Relaxed structures from a DFT study of the midpoint of the slip by 1/6[11-2] on (111) in a random fcc Cu0.917Ti0.083 alloy

They can include metastable forms and reference structures, such as a clean host or a free molecule. Learned potentials proposed many of the starting structures, and made any amorphous part.

The alloy (Cu66Ti6, net moment 1.3 μB), relaxed in r2SCAN with the slip held at 50% of its length:
72
Lattice="7.6793 -4.4336 0 0 8.8673 0 0.6399 0.3695 12.5972" pbc="T T T"
Cu 1.263 0.739 1.025
Cu 3.853 0.752 1.043
Cu 2.546 2.968 1.043
Ti 1.264 5.198 1.041
Cu 5.126 -1.51 1.097
Cu 7.648 -1.527 1.057
Cu 2.584 -1.416 1.064
Cu 6.38 0.715 1.116
Cu 5.111 2.959 1.099
Cu 7.676 3.003 1.075
Cu 6.383 5.149 1.054
Cu 3.86 5.188 1.052
Cu 3.87 -0.759 3.139
Cu 6.41 -0.764 3.143
Ti 2.544 1.48 3.147
Cu 5.148 1.476 3.143
Cu 3.846 3.736 3.113
Cu 1.249 8.097 3.14
Cu 7.627 -2.979 3.15
Cu 7.671 1.473 3.201
Cu 1.239 3.69 3.152
Cu 6.395 3.687 3.16
Cu 5.109 5.904 3.161
Cu 2.567 5.964 3.161
Cu 6.401 -2.2 5.243
Cu 2.527 -0.067 5.219
Cu 5.118 -0.002 5.178
Cu 7.645 -0.018 5.234
Cu 3.868 2.225 5.217
Ti 2.558 4.426 5.245
Cu 7.675 4.427 5.224
Cu 5.159 4.464 5.219
Cu 1.238 6.657 5.25
Cu 1.263 2.185 5.288
Cu 6.379 2.221 5.252
Cu 3.876 6.683 5.273
Cu 7.693 -1.472 7.34
Cu 1.216 0.72 7.326
Ti 3.805 0.708 7.316
Cu 6.43 0.723 7.27
Cu 7.658 2.947 7.315
Cu 5.13 3.018 7.289
Cu 1.271 5.144 7.335
Cu 6.401 5.199 7.297
Cu 2.519 7.316 7.326
Cu 5.156 -1.48 7.365
Cu 2.569 2.959 7.401
Cu 3.871 5.196 7.369
Cu 7.671 -2.93 9.401
Cu 6.431 -0.738 9.43
Cu 7.743 1.467 9.365
Cu 1.298 3.684 9.427
Cu 3.859 3.708 9.413
Cu 6.428 3.781 9.375
Cu 2.569 5.894 9.407
Cu 1.27 8.129 9.388
Cu 3.811 -0.81 9.463
Cu 2.486 1.462 9.47
Ti 5.159 1.493 9.465
Cu 5.142 5.931 9.453
Cu 0.661 0.421 11.526
Ti 7.087 2.577 11.55
Cu 0.604 4.748 11.532
Cu 3.214 4.827 11.523
Cu 1.986 7.066 11.52
Cu 7.032 -1.887 11.565
Cu 4.496 -1.849 11.609
Cu 5.773 0.297 11.636
Cu 3.23 0.402 11.567
Cu 1.93 2.622 11.588
Cu 4.445 2.619 11.634
Cu 5.737 4.797 11.576

The alloy (Cu66Ti6, net moment 1 μB), relaxed in r2SCAN with the slip held at 50% of its length:
72
Lattice="7.6801 -4.4341 0 0 8.8682 0 -0.64 0.3695 12.5919" pbc="T T T"
Cu 4.448 -1.112 1.208
Cu 6.961 -1.068 1.154
Cu 3.258 1.113 1.218
Ti 0.659 1.167 1.201
Cu 4.499 3.306 1.197
Cu 1.991 3.356 1.153
Cu 3.191 5.535 1.192
Cu 5.726 5.542 1.167
Cu 0.616 5.563 1.159
Cu 1.925 7.734 1.168
Cu 5.754 1.093 1.259
Cu 7.029 3.267 1.274
Ti 0.61 4.042 3.245
Cu 5.763 4.07 3.245
Cu 6.984 -2.582 3.281
Cu 3.187 -0.354 3.268
Cu 5.692 -0.365 3.313
Cu 1.947 1.829 3.338
Cu 4.48 1.863 3.31
Cu 7.016 1.859 3.34
Cu 3.229 4.061 3.276
Cu 1.942 6.283 3.258
Cu 4.472 6.282 3.27
Cu 0.673 8.451 3.299
Cu 3.209 -1.834 5.332
Cu 4.473 4.796 5.32
Cu 5.729 -1.815 5.376
Cu 1.966 0.365 5.39
Cu 4.474 0.383 5.389
Cu 7.022 0.371 5.408
Cu 0.646 2.59 5.415
Cu 3.192 2.599 5.382
Cu 5.748 2.551 5.38
Cu 1.928 4.782 5.367
Ti 7.055 4.785 5.372
Cu 0.687 6.952 5.373
Cu 1.927 -1.078 7.435
Cu 7.036 -1.091 7.44
Cu 4.482 3.289 7.424
Cu 5.78 -3.289 7.454
Cu 4.501 -1.054 7.471
Cu 0.642 1.106 7.505
Cu 3.196 1.112 7.47
Cu 5.754 1.129 7.5
Cu 1.903 3.295 7.468
Cu 7.077 3.285 7.464
Cu 0.622 5.539 7.468
Ti 3.232 5.552 7.478
Cu 7.064 -2.519 9.513
Cu 0.693 -0.372 9.531
Cu 0.642 4.092 9.507
Cu 4.492 -2.552 9.6
Cu 3.206 -0.384 9.554
Cu 5.769 -0.348 9.554
Cu 1.929 1.826 9.568
Cu 4.444 1.799 9.575
Cu 7.046 1.831 9.582
Cu 3.145 4.029 9.573
Ti 5.726 4.065 9.555
Cu 1.913 6.302 9.561
Cu 5.767 -1.84 11.624
Cu 7.056 0.352 11.63
Cu 0.692 2.659 11.569
Cu 1.911 4.83 11.616
Cu 0.645 6.996 11.611
Ti 7.033 -4.06 11.679
Cu 3.186 -1.836 11.658
Cu 4.496 0.346 11.664
Cu 1.972 0.381 11.665
Cu 5.729 2.516 11.701
Cu 3.207 2.58 11.66
Cu 4.388 4.811 11.67

The alloy (Cu66Ti6, net moment 0.9 μB), relaxed in r2SCAN with the slip held at 50% of its length:
72
Lattice="7.6801 -4.4341 0 0 8.8682 0 0 -0.739 12.601" pbc="T T T"
Cu 2.61 3.019 1.044
Cu 2.575 -1.503 1.068
Cu 5.088 -1.463 1.092
Cu 7.637 -1.478 1.05
Cu 5.136 2.977 1.088
Cu 6.343 -3.651 1.179
Ti 1.313 0.739 1.155
Cu 6.392 0.702 1.151
Cu 3.89 0.767 1.165
Cu 7.651 2.876 1.158
Cu 1.274 5.143 1.153
Cu 3.83 5.198 1.151
Cu 3.843 -1.468 3.234
Cu 6.356 -1.475 3.241
Cu 3.853 2.915 3.227
Cu 6.38 2.949 3.233
Ti 1.268 2.976 3.228
Cu 1.307 7.373 3.226
Cu 7.625 -3.684 3.307
Cu 5.127 0.73 3.302
Cu 7.651 0.788 3.293
Cu 2.594 5.196 3.278
Cu 5.092 5.154 3.305
Cu 2.578 0.684 3.359
Cu 5.108 3.682 5.312
Cu 1.321 5.849 5.345
Cu 3.847 5.934 5.339
Cu 6.376 -2.912 5.359
Cu 2.604 -0.762 5.383
Cu 5.117 -0.727 5.365
Cu 7.66 -0.729 5.38
Cu 6.386 1.438 5.362
Cu 1.288 1.487 5.415
Cu 3.83 1.491 5.366
Cu 2.573 3.673 5.359
Ti 0.016 8.1 5.352
Cu 5.149 -2.162 7.444
Cu 3.83 0.004 7.449
Cu 0.001 2.239 7.431
Cu 5.121 2.182 7.404
Cu 6.423 4.476 7.433
Cu 0.034 6.607 7.443
Cu 2.559 6.674 7.425
Cu 1.28 -0.007 7.493
Cu 6.397 0.019 7.48
Cu 2.547 2.19 7.461
Cu 1.261 4.431 7.459
Ti 3.871 4.445 7.475
Cu 3.852 -1.501 9.507
Cu 6.417 -1.456 9.54
Cu 5.083 0.69 9.54
Cu 0.024 0.809 9.505
Cu 1.282 2.984 9.511
Ti 6.366 2.963 9.536
Cu 1.333 7.37 9.515
Cu 2.558 0.724 9.553
Cu 3.787 2.923 9.573
Cu 0.008 5.164 9.578
Cu 2.543 5.189 9.565
Cu 5.137 5.212 9.583
Cu 6.392 -2.944 11.617
Cu 5.132 -0.764 11.625
Cu 2.646 -0.739 11.599
Cu 3.852 1.456 11.629
Cu 1.312 1.55 11.584
Cu 0.002 3.697 11.629
Cu 2.547 3.728 11.621
Cu 3.838 5.912 11.624
Ti 0.004 8.125 11.647
Cu 6.362 1.404 11.667
Cu 5.039 3.715 11.67
Cu 1.277 5.895 11.658

The alloy (Cu66Ti6), relaxed in r2SCAN with the slip held at 50% of its length:
72
Lattice="7.6801 -4.4341 0 0 8.8682 0 0.64 0.3695 12.5955" pbc="T T T"
Cu 5.094 -1.477 1.099
Cu 7.643 -1.466 1.057
Cu 6.418 0.721 1.141
Ti 1.304 0.78 1.118
Cu 3.911 0.75 1.109
Cu 7.663 2.896 1.143
Cu 2.612 2.998 1.091
Cu 5.143 2.95 1.117
Cu 1.27 5.172 1.099
Cu 3.813 5.187 1.125
Cu 6.311 5.179 1.125
Cu 2.556 7.374 1.055
Cu 7.566 -2.952 3.152
Cu 3.798 -0.723 3.158
Cu 6.318 -0.728 3.189
Cu 5.147 1.492 3.213
Cu 7.686 1.467 3.242
Ti 1.257 3.633 3.245
Cu 3.908 3.709 3.177
Cu 6.446 3.695 3.196
Cu 2.565 5.921 3.165
Cu 5.074 5.934 3.195
Cu 1.3 8.074 3.173
Cu 2.609 1.483 3.272
Cu 4.499 -1.831 5.304
Cu 7.046 -1.804 5.321
Ti 0.64 0.375 5.296
Cu 4.461 2.579 5.331
Cu 3.166 4.773 5.303
Cu 5.72 4.796 5.289
Cu 1.949 6.967 5.332
Cu 3.255 0.345 5.359
Cu 5.773 0.375 5.359
Cu 7.017 2.542 5.35
Cu 0.631 4.828 5.419
Cu 1.972 2.579 5.46
Cu 7.058 -3.285 7.407
Cu 3.205 -1.088 7.396
Cu 5.791 -1.061 7.429
Cu 4.469 1.11 7.432
Cu 0.645 3.344 7.426
Cu 5.752 3.29 7.382
Ti 4.502 5.553 7.437
Cu 0.672 7.724 7.412
Cu 1.918 1.091 7.485
Cu 7.034 1.134 7.483
Cu 3.201 3.304 7.47
Cu 1.906 5.547 7.461
Cu 1.976 -0.392 9.486
Cu 4.493 -0.393 9.491
Cu 7.053 -0.351 9.528
Cu 3.197 1.833 9.544
Cu 5.717 1.799 9.531
Cu 0.66 1.921 9.487
Cu 1.92 4.094 9.503
Ti 7.011 4.069 9.513
Cu 3.192 6.296 9.548
Cu 5.777 -2.553 9.568
Cu 4.427 4.04 9.565
Cu 0.646 6.275 9.56
Cu 4.482 -1.85 11.612
Cu 7.034 -1.834 11.612
Cu 5.779 0.344 11.614
Ti 0.644 0.367 11.611
Cu 3.283 0.363 11.576
Cu 4.488 2.572 11.627
Cu 1.952 2.665 11.571
Cu 0.638 4.809 11.612
Cu 3.185 4.829 11.619
Cu 1.919 7.013 11.615
Cu 7.001 2.517 11.651
Cu 5.677 4.807 11.655

The alloy (Cu66Ti6), relaxed in r2SCAN with the slip held at 50% of its length:
72
Lattice="7.6801 -4.4341 0 0 8.8682 0 -0.64 0.3695 12.5919" pbc="T T T"
Cu -0.045 2.954 1.05
Cu 5.095 -1.482 1.083
Cu 6.415 0.716 1.123
Ti 1.294 0.768 1.108
Cu 3.905 0.755 1.085
Cu 2.614 2.988 1.062
Cu 5.141 2.956 1.079
Cu 1.273 5.188 1.072
Cu 3.814 5.187 1.116
Cu 6.328 5.186 1.136
Cu -0.016 7.336 1.149
Cu 2.56 7.379 1.059
Cu 3.828 -0.72 3.128
Cu 6.341 -0.732 3.18
Cu -0.044 1.475 3.213
Cu 2.587 1.457 3.233
Cu 5.127 1.492 3.178
Ti 1.252 3.673 3.166
Cu 3.877 3.686 3.162
Cu 6.402 3.697 3.177
Cu -0.026 5.925 3.225
Cu 2.571 5.925 3.165
Cu 5.11 5.917 3.191
Cu 1.29 8.08 3.216
Cu 3.865 -2.187 5.198
Cu 2.588 4.37 5.241
Cu 5.069 4.446 5.246
Cu 6.38 -2.148 5.255
Cu 2.618 -0.033 5.269
Cu 5.12 0.023 5.254
Cu 1.286 2.204 5.346
Cu 3.837 2.202 5.255
Cu 6.373 2.199 5.281
Cu -0.013 4.449 5.307
Cu 1.332 6.568 5.295
Ti -0.008 8.866 5.335
Cu 5.828 -3.323 7.355
Cu 1.907 -1.062 7.393
Cu 4.531 -1.074 7.383
Cu 7.047 -1.088 7.411
Cu 3.168 1.119 7.404
Cu 5.75 1.113 7.428
Cu 1.909 3.324 7.429
Cu 4.471 3.288 7.376
Ti 3.228 5.567 7.378
Cu 0.64 1.127 7.518
Cu 7.067 3.25 7.459
Cu 0.607 5.553 7.452
Cu 4.496 -2.552 9.519
Cu 7.049 -2.507 9.493
Cu 0.697 -0.389 9.491
Cu 3.222 -0.395 9.463
Cu 5.77 -0.353 9.508
Cu 1.923 1.842 9.542
Cu 4.444 1.792 9.492
Cu 3.144 4.048 9.526
Cu 0.641 4.091 9.487
Ti 5.726 4.072 9.501
Cu 1.919 6.29 9.524
Cu 7.04 1.828 9.567
Cu 5.743 -1.84 11.593
Cu 4.497 0.345 11.592
Cu 2.008 0.367 11.561
Cu 7.038 0.362 11.6
Cu 5.724 2.515 11.637
Cu 3.22 2.578 11.59
Cu 0.671 2.663 11.564
Cu 1.906 4.825 11.595
Cu 4.396 4.823 11.632
Ti 7.04 4.797 11.606
Cu 0.642 7.014 11.6
Cu 3.197 7.021 11.59

The alloy (Cu66Ti6), relaxed in r2SCAN with the slip held at 50% of its length:
72
Lattice="7.6801 -4.4341 0 0 8.8682 0 0 -0.739 12.5938" pbc="T T T"
Cu 7.648 -1.467 1.042
Cu 2.615 2.984 1.04
Cu 6.322 -3.682 1.114
Cu 2.563 -1.486 1.052
Cu 5.102 -1.475 1.093
Cu 6.418 0.715 1.115
Ti 1.282 0.761 1.064
Cu 3.9 0.75 1.058
Cu 5.131 2.944 1.054
Cu 7.657 2.904 1.115
Cu 1.28 5.194 1.06
Cu 3.82 5.187 1.107
Cu 3.824 -0.726 3.134
Cu 6.399 3.69 3.128
Cu 7.629 -2.953 3.184
Cu 5.107 -2.944 3.193
Cu 1.294 -0.786 3.175
Cu 6.343 -0.739 3.195
Cu 2.587 1.457 3.189
Cu 5.12 1.484 3.158
Cu 7.662 1.484 3.202
Ti 1.258 3.678 3.155
Cu 3.871 3.695 3.15
Cu 2.579 5.927 3.157
Cu 3.85 -2.197 5.228
Cu 2.602 0.007 5.243
Cu 3.826 2.23 5.224
Cu 6.392 2.163 5.228
Cu 5.105 4.44 5.21
Cu 6.377 -2.194 5.293
Ti 0.001 -0.018 5.268
Cu 5.11 0.016 5.251
Cu 7.668 -0.012 5.312
Cu 1.289 2.215 5.293
Cu 2.578 4.428 5.268
Cu 1.33 6.577 5.252
Cu 5.117 2.938 7.223
Cu 2.576 -1.406 7.277
Cu 5.141 -1.398 7.331
Cu 3.838 0.786 7.347
Cu 2.529 2.94 7.318
Cu 0.057 7.315 7.295
Cu 6.408 -3.729 7.414
Cu 7.668 -1.505 7.356
Cu 1.29 0.734 7.383
Cu 6.394 0.761 7.384
Cu 1.27 5.15 7.399
Ti 3.865 5.207 7.425
Cu 3.844 -1.526 9.443
Cu 3.794 2.979 9.431
Ti 6.362 2.961 9.44
Cu 1.333 7.372 9.42
Cu 6.398 -1.475 9.498
Cu 2.571 0.732 9.508
Cu 5.081 0.659 9.506
Cu 7.678 0.727 9.534
Cu 0.044 0.83 9.478
Cu 1.287 2.999 9.469
Cu 2.534 5.177 9.582
Cu 5.144 5.202 9.622
Cu 2.64 -0.742 11.538
Cu 3.851 1.478 11.545
Cu 1.318 1.554 11.54
Cu 6.405 -2.938 11.616
Cu 5.136 -0.771 11.592
Cu 6.364 1.398 11.611
Cu 0.006 3.697 11.581
Cu 2.555 3.712 11.592
Cu 5.034 3.687 11.622
Ti 7.661 3.688 11.554
Cu 1.274 5.918 11.601
Cu 3.836 5.921 11.614

The alloy (Cu66Ti6, net moment 1.3 μB), relaxed in r2SCAN with the slip held at 50% of its length:
72
Lattice="7.6801 -4.4341 0 0 8.8682 0 0.64 0.3695 12.6007" pbc="T T T"
Cu 7.629 -1.486 0.99
Cu 2.617 2.99 1.024
Cu 1.268 5.195 1.028
Cu 2.56 7.383 1.027
Cu 5.093 -1.486 1.061
Cu 3.907 0.741 1.068
Cu 6.418 0.711 1.107
Ti 1.302 0.775 1.066
Cu 5.13 2.942 1.061
Cu 7.67 2.919 1.103
Cu 3.808 5.188 1.102
Cu 6.334 5.191 1.1
Cu 3.826 -0.73 3.127
Ti 1.251 3.673 3.111
Cu 3.869 3.692 3.148
Cu 6.401 3.693 3.114
Cu 2.566 5.929 3.138
Cu 7.634 -2.953 3.162
Cu 6.339 -0.743 3.157
Cu 2.599 1.464 3.202
Cu 5.124 1.487 3.166
Cu 7.657 1.493 3.181
Cu 5.101 5.914 3.172
Cu 1.306 8.087 3.16
Cu 6.375 -2.183 5.242
Cu 2.606 -0.01 5.248
Cu 5.117 0.01 5.239
Cu 3.835 2.23 5.249
Cu 6.384 2.178 5.237
Cu 2.573 4.421 5.239
Cu 5.111 4.423 5.204
Ti 7.693 4.413 5.239
Cu 1.314 6.584 5.244
Cu 3.845 6.662 5.216
Cu 7.664 0.007 5.261
Cu 1.292 2.222 5.277
Cu 7.679 -1.453 7.293
Cu 5.146 -1.419 7.326
Cu 3.837 0.74 7.322
Cu 2.548 2.932 7.332
Cu 5.122 2.92 7.303
Cu 7.691 2.914 7.327
Cu 1.265 5.17 7.345
Cu 6.418 5.206 7.321
Cu 2.562 7.406 7.289
Cu 1.29 0.739 7.358
Cu 6.401 0.76 7.353
Ti 3.876 5.181 7.378
Cu 7.703 -2.876 9.342
Cu 1.322 8.096 9.349
Cu 3.831 -0.77 9.391
Cu 6.409 -0.7 9.413
Cu 5.089 1.427 9.422
Cu 2.556 1.457 9.433
Cu 7.696 1.475 9.45
Cu 1.271 3.71 9.387
Cu 3.783 3.658 9.458
Ti 6.37 3.714 9.457
Cu 2.548 5.908 9.456
Cu 5.172 5.972 9.482
Cu 6.997 -1.852 11.536
Ti 0.611 0.362 11.519
Cu 3.286 0.379 11.532
Cu 1.961 2.658 11.52
Cu 4.462 -1.835 11.582
Cu 5.783 0.35 11.58
Cu 7.033 2.509 11.641
Cu 4.511 2.571 11.563
Cu 0.643 4.791 11.562
Cu 3.196 4.827 11.572
Cu 1.92 7.027 11.569
Cu 5.679 4.816 11.663
